Relaxed structures: monolayer GeSe on ZrSiSe

The learned potential PET-MAD placed the sheet on the contact. DFT then relaxed the sheet and the contact's outer planes.

The sheet on a slab of the contact (Ge6Se22Si16Zr16), relaxed in r2SCAN+rVV10:
60
Lattice="3.7683 0 0 0 13.8836 0 0 0 34.9982" pbc="T T F"
Se 1.884 1.735 7.098
Se 1.884 5.206 7.098
Se 1.884 8.677 7.098
Se 1.884 12.148 7.098
Zr 0 0 8.212
Zr 0 3.471 8.212
Zr 0 6.942 8.212
Zr 0 10.413 8.212
Si 1.884 0 10.358
Si 0 1.735 10.358
Si 1.884 3.471 10.358
Si 0 5.206 10.358
Si 1.884 6.942 10.358
Si 0 8.677 10.358
Si 1.884 10.413 10.358
Si 0 12.148 10.358
Zr 1.884 1.735 12.521
Zr 1.884 5.206 12.521
Zr 1.884 8.677 12.521
Zr 1.884 12.148 12.521
Se 0 0 13.532
Se 0 3.471 13.532
Se 0 6.942 13.532
Se 0 10.413 13.532
Se 1.884 1.735 15.637
Se 1.884 5.206 15.637
Se 1.884 8.677 15.637
Se 1.884 12.148 15.637
Zr 0 0 16.649
Zr 0 3.471 16.649
Zr 0 6.942 16.649
Zr 0 10.413 16.649
Si 1.884 -0.001 18.79
Si 0 1.735 18.829
Si 1.884 3.471 18.787
Si 0 5.206 18.827
Si 1.884 6.943 18.786
Si 0 8.677 18.829
Si 1.884 10.412 18.792
Si 0 12.147 18.832
Zr 1.885 1.741 20.948
Zr 1.885 5.208 20.945
Zr 1.884 8.669 20.951
Zr 1.884 12.146 20.953
Se 0 0.003 22.053
Se 0.001 3.473 22.067
Se 0 6.939 22.053
Se 0 10.41 22.06
Ge 0.018 5.177 25.225
Ge 0.017 0.629 25.289
Se 1.901 8.22 25.268
Ge 0.017 9.975 25.305
Se 1.901 12.757 25.346
Se 1.902 3.445 25.413
Se 0.017 5.883 27.657
Ge 1.901 7.613 27.734
Se 0.017 1.176 27.789
Se 0.017 10.473 27.808
Ge 1.901 12.209 27.842
Ge 1.902 2.909 27.892
